Relaxed surfaces of Ba2PbTeO6 (C2/m)

Miller indices refer to the conventional cell with roughly a = 10.7 Å, b = 6.2 Å, c = 6.2 Å, beta = 124.8°. A slab's termination, or an adsorbate's site, needn't be the most stable one. Unless it was free, the lattice is the bulk crystal's, which may come from another functional.

A (31-1) slab (12 Ba, 36 O, 6 Pb and 6 Te atoms), relaxed in r2SCAN+rVV10 with the first 22 atoms held:
60
Lattice="6.1303 0 0 0.2074 8.6414 0 0 0 33.8358" pbc="T T F"
O 5.11 4.351 13.824
O 4.378 8.591 13.956
O 1.665 4.62 14.292
O 0.328 2.406 15.193
Pb 0 0 15.404
Ba 3.087 2.139 15.403
Te 0.104 4.321 15.404
Ba 3.25 6.502 15.404
O 6.01 6.236 15.614
O 4.673 4.022 16.516
O 1.96 0.051 16.852
O 1.228 4.291 16.984
O 4.645 0.32 17.32
O 3.515 6.747 18.221
Te 3.084 0.021 18.432
Ba 0.1 2.202 18.432
Pb 3.188 4.342 18.432
Ba 6.275 6.481 18.432
O 2.86 1.936 18.642
O 1.73 8.363 19.544
O 5.147 4.393 19.88
O 4.415 8.632 20.012
O 1.251 4.35 8.336
O 3.812 8.632 8.34
Pb 5.793 8.616 9.011
Ba 2.675 2.074 9.347
Ba 2.783 6.58 9.342
Te 6.038 4.32 9.597
O 5.98 2.397 9.653
O 4.154 4.312 9.656
O 5.972 6.244 9.725
O 1.752 0.029 10.951
O 4.589 0.097 11.241
O 0.821 4.293 11.258
O 3.316 6.678 12.277
Ba 6.13 1.977 12.414
Pb 3.085 4.324 12.416
Ba 6.191 6.603 12.446
Te 3.22 8.62 12.381
O 2.943 1.919 12.529
O 1.724 8.453 13.616
O 1.671 4.53 20.22
O 0.244 2.423 21.307
Pb 0.102 0.017 21.42
Ba 3.188 2.365 21.421
Ba 3.334 6.38 21.39
Te 0.175 4.363 21.454
O 6.209 6.305 21.559
O 2.367 0.049 22.578
O 4.728 4.245 22.595
O 1.436 4.313 22.885
O 3.553 6.739 24.111
Te 3.28 0.022 24.239
O 5.164 0.029 24.18
O 3.337 1.945 24.182
Ba 0.512 2.268 24.488
Ba 0.612 6.403 24.494
Pb 3.732 4.367 24.825
O 5.713 4.351 25.496
O 2.144 8.633 25.5
